Relaxed crystal structures

LiTmSn2 (Cmcm), relaxed in r2SCAN:
{"group": "Cmcm", "cell": {"a": 4.386, "b": 19.1, "c": 4.361}, "sites": [["Tm", "4c", 0, 0.1102, 0.25], ["Li", "4c", 0, 0.3263, 0.25], ["Sn", "4c", 0, 0.4537, 0.25], ["Sn", "4c", 0, 0.75, 0.25]]}

LiTmSn2 (P4/mmm), relaxed in r2SCAN:
{"group": "P4/mmm", "cell": {"a": 3.613, "c": 6.992}, "sites": [["Tm", "1a", 0, 0, 0], ["Li", "1b", 0, 0, 0.5], ["Sn", "2h", 0.5, 0.5, 0.2791]]}

TmTl3 (P4/mmm), relaxed in r2SCAN:
{"group": "P4/mmm", "cell": {"a": 3.959, "c": 6.967}, "sites": [["Tm", "1a", 0, 0, 0], ["Tl", "1b", 0, 0, 0.5], ["Tl", "2h", 0.5, 0.5, 0.2435]]}

TmTl3 (P4/mmm), relaxed in r2SCAN:
{"group": "P4/mmm", "cell": {"a": 3.576, "c": 17.506}, "sites": [["Tl", "1a", 0, 0, 0], ["Tm", "2h", 0.5, 0.5, 0.1161], ["Tl", "2g", 0, 0, 0.2318], ["Tl", "2h", 0.5, 0.5, 0.3607], ["Tl", "1b", 0, 0, 0.5]]}

SrTmPb (I4/mmm), relaxed in r2SCAN:
{"group": "I4/mmm", "cell": {"a": 4.83, "c": 17.467}, "sites": [["Sr", "4e", 0, 0, 0.3256], ["Tm", "4c", 0, 0.5, 0], ["Pb", "4e", 0, 0, 0.1236]]}

NaTmPb2 (P4/mmm), relaxed in r2SCAN:
{"group": "P4/mmm", "cell": {"a": 3.463, "c": 9.311}, "sites": [["Tm", "1a", 0, 0, 0], ["Na", "1b", 0, 0, 0.5], ["Pb", "2h", 0.5, 0.5, 0.2411]]}

NaTmPb2 (I4/mmm), relaxed in r2SCAN:
{"group": "I4/mmm", "cell": {"a": 4.881, "c": 8.984}, "sites": [["Tm", "2a", 0, 0, 0], ["Na", "2b", 0, 0, 0.5], ["Pb", "4d", 0, 0.5, 0.25]]}

NaTmPb2 (P4/mmm), relaxed in r2SCAN:
{"group": "P4/mmm", "cell": {"a": 3.492, "c": 18.192}, "sites": [["Pb", "1a", 0, 0, 0], ["Tm", "2h", 0.5, 0.5, 0.1229], ["Pb", "2g", 0, 0, 0.2416], ["Na", "2h", 0.5, 0.5, 0.3692], ["Pb", "1b", 0, 0, 0.5]]}

KTmPb2 (P4/mmm), no spin, relaxed in r2SCAN:
{"group": "P4/mmm", "cell": {"a": 3.533, "c": 9.866}, "sites": [["Tm", "1a", 0, 0, 0], ["K", "1b", 0, 0, 0.5], ["Pb", "2h", 0.5, 0.5, 0.2231]]}

KNaTm2Pb4 (P4/mmm), relaxed in r2SCAN:
{"group": "P4/mmm", "cell": {"a": 3.498, "c": 19.176}, "sites": [["Na", "1a", 0, 0, 0], ["K", "1b", 0, 0, 0.5], ["Tm", "2g", 0, 0, 0.2422], ["Pb", "2h", 0.5, 0.5, 0.1257], ["Pb", "2h", 0.5, 0.5, 0.3573]]}
